Relaxed crystal structures

K2ZnSi2O6 (C2221), relaxed in r2SCAN:
{"group": "C222_1", "cell": {"a": 6.289, "b": 9.548, "c": 10.44}, "sites": [["K", "8c", 0.1098, 0.1732, 0.4249], ["Zn", "4b", 0, 0.8053, 0.25], ["Si", "8c", 0.1528, 0.4838, 0.6369], ["O", "4a", 0.485, 0, 0], ["O", "4b", 0, 0.4507, 0.25], ["O", "8c", 0.1387, 0.0802, 0.877], ["O", "8c", 0.2016, 0.3213, 0.6646]]}

Ca2BeSi2O7 (P-421m), relaxed in revTPSS:
{"group": "P-42_1m", "cell": {"a": 7.439, "c": 5.001}, "sites": [["Ca", "4e", 0.1639, 0.6639, 0.4867], ["Be", "2a", 0, 0, 0], ["Si", "4e", 0.3524, 0.8524, 0.0391], ["O", "2c", 0, 0.5, 0.8325], ["O", "4e", 0.3599, 0.8599, 0.7168], ["O", "8f", 0.0867, 0.1641, 0.8171]]}
